Relaxed surfaces of Sr4W3S7 (Fm-3m)

Miller indices refer to the conventional cell with roughly a = 13.8 Å. A slab's termination, or an adsorbate's site, needn't be the most stable one. Unless it was free, the lattice is the bulk crystal's, which may come from another functional.

A (100) slab (28 S, 16 Sr and 12 W atoms), relaxed in r2SCAN:
56
Lattice="9.8334 0 0 0 9.8334 0 0 0 27.5686" pbc="T T F"
S 0 0 7.217
Sr 2.782 0 8.313
Sr 7.051 0 8.313
Sr 0 2.782 8.313
Sr 0 7.051 8.313
S 4.917 2.386 8.487
S 2.386 4.917 8.487
W 4.917 4.917 8.506
S 7.447 4.917 8.487
S 4.917 7.447 8.487
S 1.833 1.833 10.277
S 8 1.833 10.277
W 3.597 3.597 10.32
W 6.237 3.597 10.32
W 3.597 6.237 10.32
W 6.237 6.237 10.32
S 1.833 8 10.277
S 8 8 10.277
S 4.917 2.319 12.162
S 2.319 4.917 12.162
W 4.917 4.917 12.198
S 7.514 4.917 12.162
S 4.917 7.514 12.162
Sr 2.806 0 12.283
Sr 7.027 0 12.283
Sr 0 2.806 12.283
Sr 0 7.027 12.283
S 0 0 12.892
S 4.917 4.917 14.677
Sr 4.917 2.11 15.285
Sr 2.11 4.917 15.285
Sr 7.723 4.917 15.285
Sr 4.917 7.723 15.285
W 0 0 15.37
S 2.598 0 15.406
S 7.236 0 15.406
S 0 2.598 15.406
S 0 7.236 15.406
W 1.32 1.32 17.249
W 8.514 1.32 17.249
W 1.32 8.514 17.249
W 8.514 8.514 17.249
S 3.084 3.084 17.291
S 6.75 3.084 17.291
S 3.084 6.75 17.291
S 6.75 6.75 17.291
W 0 0 19.062
S 2.531 0 19.081
S 7.303 0 19.081
S 0 2.531 19.081
S 0 7.303 19.081
Sr 4.917 2.134 19.256
Sr 2.134 4.917 19.256
Sr 7.699 4.917 19.256
Sr 4.917 7.699 19.256
S 4.917 4.917 20.351

A (210) slab (56 S, 32 Sr and 24 W atoms), relaxed in r2SCAN:
112
Lattice="13.9066 0 0 -6.9533 15.548 0 0 0 30.0453" pbc="T T F"
S 6.954 10.994 7.636
Sr 4.945 8.834 7.743
Sr 8.962 8.834 7.743
S -1.756 8.879 7.991
S 1.757 8.879 7.991
S 6.954 6.957 8.802
W 0 10.452 8.813
W 0.001 7.986 9.526
Sr -4.98 12.244 9.545
Sr 4.98 12.244 9.545
S -1.805 12.02 9.643
S 1.805 12.02 9.644
S 4.38 9.576 10.348
S 9.527 9.576 10.348
W -1.874 9.575 10.396
W 1.875 9.575 10.396
S 6.953 1.462 10.809
Sr -1.964 14.772 10.955
Sr 1.964 14.772 10.955
Sr 4.953 6.895 11.064
Sr 8.954 6.895 11.064
S -1.808 7.114 11.066
S 1.809 7.114 11.067
S -5.151 14.83 11.184
S 5.151 14.83 11.185
W 0 11.219 11.306
S 6.953 11.754 11.537
W 0 0.831 12.004
W 0 8.663 12.038
S 6.953 8.25 12.547
S 0 13.406 12.454
Sr 4.977 2.597 12.708
Sr 8.929 2.597 12.708
S 1.799 2.393 12.77
S 12.107 2.392 12.77
W 6.954 13.902 12.775
S -1.848 10.289 12.88
S 1.848 10.289 12.881
Sr 4.973 10.318 13.038
Sr 8.934 10.319 13.039
W 1.864 0.005 13.633
W 12.043 0.004 13.633
S 4.34 0.019 13.654
S 9.567 0.019 13.654
Sr -1.954 5.342 13.673
Sr 1.954 5.343 13.674
S 5.14 5.416 13.892
S 8.767 5.417 13.891
S 0 7.379 14.144
S -5.135 13.084 14.42
S 5.136 13.084 14.42
W 0 1.67 14.462
Sr -1.979 12.904 14.469
Sr 1.98 12.904 14.469
S 6.953 2.246 14.681
W 6.953 7.068 14.736
W 6.953 14.699 15.309
S 0 3.973 15.364
W 6.954 4.55 15.583
S 5.135 8.683 15.625
S 8.77 8.684 15.625
Sr -1.98 8.863 15.576
Sr 1.979 8.863 15.576
S 0 14.388 15.901
S 1.813 0.803 16.154
S 12.093 0.802 16.154
Sr 4.999 0.877 16.371
Sr 8.907 0.877 16.372
S -2.614 6.2 16.391
S 2.614 6.201 16.391
W 5.09 6.214 16.412
W 8.817 6.215 16.412
Sr -4.973 11.449 17.007
Sr 4.973 11.449 17.007
S -1.848 11.478 17.165
S 1.848 11.478 17.165
Sr 1.976 3.622 17.337
Sr 11.931 3.622 17.337
S 5.154 3.826 17.276
S 8.753 3.827 17.276
W 6.953 7.865 17.271
S 6.953 13.518 17.499
S 0 8.361 17.591
W 6.953 5.388 18.042
W 0 13.104 18.007
S 6.953 10.013 18.509
W 0 10.549 18.74
S 5.151 6.937 18.861
S 8.756 6.938 18.861
S -1.809 14.653 18.979
S 1.808 14.654 18.979
Sr -4.953 14.873 18.981
Sr 4.953 14.872 18.981
Sr -1.964 6.995 19.09
Sr 1.964 6.996 19.091
S 0 4.757 19.236
W -1.875 12.192 19.649
W 1.874 12.193 19.649
S -4.38 12.191 19.698
S 4.379 12.191 19.697
S -1.805 9.747 20.402
S 1.805 9.748 20.402
Sr 4.98 9.523 20.5
Sr 8.926 9.523 20.5
W -0.001 13.781 20.519
W 0 11.316 21.232
S 6.953 14.81 21.243
S -1.757 12.888 22.055
S 1.756 12.888 22.055
Sr -4.945 12.933 22.303
Sr 4.945 12.933 22.303
S 6.953 10.773 22.409
